Relaxed surfaces of Ba2TaCdO6 (Fm-3m)

Miller indices refer to the conventional cell with roughly a = 8.3 Å. A slab's termination, or an adsorbate's site, needn't be the most stable one. Unless it was free, the lattice is the bulk crystal's, which may come from another functional.

A (331) slab (12 Ba, 6 Cd, 36 O and 6 Ta atoms), relaxed in r2SCAN+D3(BJ) with the first 24 atoms held:
60
Lattice="5.906 0 0 2.953 12.8718 0 0 0 27.297" pbc="T T F"
O 2.953 4.177 11.626
Ba 5.906 4.065 11.653
O 4.511 10.519 11.732
O 7.301 10.519 11.732
Cd 2.953 2.032 12.132
O 1.558 6.417 12.531
O 4.348 6.417 12.531
Ba 0 0 12.611
O 5.906 12.759 12.637
Ta 5.906 10.839 13.09
O 5.906 8.92 13.542
O 1.395 2.39 13.648
O 4.511 2.39 13.648
Ba 2.953 8.807 13.569
Cd 5.906 6.775 14.048
O 4.511 11.159 14.447
O 7.301 11.159 14.447
Ba 2.953 4.742 14.527
O 5.906 4.63 14.554
Ta 5.906 2.71 15.006
Ba 2.953 0.677 15.485
O 5.906 0.79 15.459
O 4.348 7.132 15.565
O 7.464 7.132 15.565
O 4.215 1.094 8.211
O 6.243 3.028 8.36
Cd 5.922 5.128 8.502
O 5.809 9.764 8.635
O 7.086 9.443 8.661
Ba 2.94 3.325 8.941
Ta 5.763 1.294 9.229
O 3.142 12.271 9.486
O 4.354 5.615 9.779
O 1.527 5.739 9.811
Ba 5.896 12.21 9.836
O 1.634 1.584 10.249
Cd 2.937 10.151 10.214
O 4.801 1.772 10.738
O 3.041 8.027 10.712
Ba 5.9 8.047 10.87
Ta 2.948 6.124 11.167
Cd 2.94 11.517 15.981
O 1.5 2.875 16.298
Ba 5.892 9.317 16.323
O 4.575 2.991 16.517
O 3.005 9.413 16.469
Ta 2.967 7.434 16.997
O 3.101 5.547 17.401
O 7.012 11.662 17.449
Ba 5.934 5.65 17.531
Cd 2.879 3.454 17.917
O 7.421 7.89 18.194
O 4.34 7.989 18.234
Ba 5.946 1.589 18.296
O 4.171 11.902 18.337
O 3.213 1.264 18.776
Ta 5.945 12.28 18.828
O 1.063 3.726 18.963
Ba 2.725 9.837 19.302
O 6.58 11.371 20.264

A (311) slab (10 Ba, 5 Cd, 30 O and 5 Ta atoms), relaxed in r2SCAN+D3(BJ) with the first 16 atoms held:
50
Lattice="5.906 0 0 -2.953 9.794 0 0 0 28.3568" pbc="T T F"
Ta 0 5.342 12.307
Ba 0 1.781 12.937
O -1.395 6.604 12.902
O 1.395 6.604 12.902
O 2.953 1.731 13.041
Cd 2.953 8.013 13.566
O 0 4.501 14.091
Ba 2.953 4.452 14.196
O -1.395 9.423 14.231
O 1.395 9.423 14.231
Ta 2.953 0.89 14.825
O 1.558 2.152 15.42
O 4.348 2.152 15.42
Ba 0 7.123 15.455
O 2.953 7.074 15.56
Cd 0 3.561 16.085
Ba 2.953 1.071 8.144
O 0 1.219 8.093
Cd 0 7.319 8.75
O -1.552 8.663 8.819
O 1.552 8.663 8.819
O 2.953 3.571 9.066
Ba 0 3.42 9.406
Ta 2.953 9.789 9.602
O 1.409 1.16 10.435
O 4.497 1.16 10.435
O 0 6.039 10.369
Ba 2.953 6.158 10.588
Cd 2.953 2.668 11.053
O 2.953 8.767 11.362
O 1.39 4.085 11.713
O 4.516 4.085 11.713
Ba 0 9.002 11.795
O 2.953 0.061 16.605
Ba 2.953 9.647 16.62
O 1.557 4.963 16.731
O 4.349 4.963 16.731
Ta 2.953 6.245 17.469
Ba 2.953 2.731 17.835
O -1.497 7.439 17.993
O 1.497 7.439 17.993
O 0 2.786 18.252
Cd 0 8.956 18.641
O 2.953 5.168 19.04
Ba 0 5.369 19.165
O 1.471 0.647 19.362
O 4.435 0.647 19.362
Ta 0 1.692 19.725
O -0.727 3.074 21.052
O 0.727 3.074 21.052

A (100) slab (12 Ba, 6 Cd, 36 O and 6 Ta atoms), relaxed in r2SCAN+D3(BJ) with the first 28 atoms held:
60
Lattice="8.3524 0 0 0 8.3524 0 0 0 28.3285" pbc="T T F"
O 0 0 11.961
O 4.176 4.176 11.961
Ba 2.088 2.088 12.076
Ba 6.264 2.088 12.076
Ba 2.088 6.264 12.076
Ba 6.264 6.264 12.076
O 4.176 0 12.192
O 0 4.176 12.192
Cd 0 0 14.164
O 2.204 0 14.164
Ta 4.176 0 14.164
O 6.149 0 14.164
O 4.176 1.972 14.164
O 0 2.204 14.164
Ta 0 4.176 14.164
O 1.972 4.176 14.164
Cd 4.176 4.176 14.164
O 6.38 4.176 14.164
O 0 6.149 14.164
O 4.176 6.38 14.164
O 4.176 0 16.137
O 0 4.176 16.137
Ba 2.088 2.088 16.252
Ba 6.264 2.088 16.252
Ba 2.088 6.264 16.252
Ba 6.264 6.264 16.252
O 0 0 16.368
O 4.176 4.176 16.368
O 7.946 0 8.05
O 4.582 4.176 8.05
Ba 6.264 2.088 8.234
Ba 6.264 6.264 8.234
O 6.221 0 9.824
O 6.308 4.176 9.824
Ta 0.092 0 9.93
O 1.954 0 9.937
O 2.222 4.176 9.937
Ta 4.084 4.176 9.93
Cd 4.07 0 10.027
O 8.196 1.965 10.029
O 4.332 2.212 10.029
Cd 0.106 4.176 10.027
O 4.332 6.141 10.029
O 8.196 6.388 10.029
Cd 4.07 0 18.302
O 8.196 1.965 18.299
O 4.332 2.212 18.299
Cd 0.106 4.176 18.302
O 4.332 6.141 18.299
O 8.196 6.388 18.299
Ta 0.092 0 18.398
O 1.954 0 18.392
O 2.222 4.176 18.392
Ta 4.084 4.176 18.398
O 6.221 0 18.504
O 6.308 4.176 18.504
Ba 6.264 2.088 20.094
Ba 6.264 6.264 20.094
O 7.946 0 20.279
O 4.582 4.176 20.279

A (110) slab (8 Ba, 4 Cd, 24 O and 4 Ta atoms), relaxed in r2SCAN+D3(BJ) with the first 16 atoms held:
40
Lattice="5.906 0 0 0 8.3524 0 0 0 27.612" pbc="T T F"
Ta 0 0 12.411
O 0 1.972 12.411
Ba 2.953 2.088 12.411
Cd 0 4.176 12.411
Ba 2.953 6.264 12.411
O 0 6.38 12.411
O 1.395 0 13.806
O 4.511 0 13.806
O 1.558 4.176 13.97
O 4.348 4.176 13.97
Cd 2.953 0 15.364
Ba 0 2.088 15.364
O 2.953 2.204 15.364
Ta 2.953 4.176 15.364
O 2.953 6.149 15.364
Ba 0 6.264 15.364
O 1.247 4.176 8.213
O 4.575 0 8.26
O 4.547 4.176 8.857
Ba 5.826 1.982 9.351
Ta 2.603 4.176 9.4
Ba 5.826 6.37 9.351
Cd 2.941 0 9.484
O 2.747 2.193 9.542
O 2.747 6.16 9.542
O 4.627 4.176 10.356
O 1.301 0 10.867
O 4.415 0 11.124
O 1.797 4.176 11.109
O 1.137 0 16.799
O 4.331 4.176 16.845
O 1.62 4.176 16.913
O 4.283 0 17.355
Ba 2.996 2.025 18.16
Ba 2.996 6.328 18.16
Cd 5.897 4.176 18.304
Ta 0.172 0 18.374
O 5.718 1.942 18.633
O 5.718 6.41 18.633
O 1.705 0 19.436
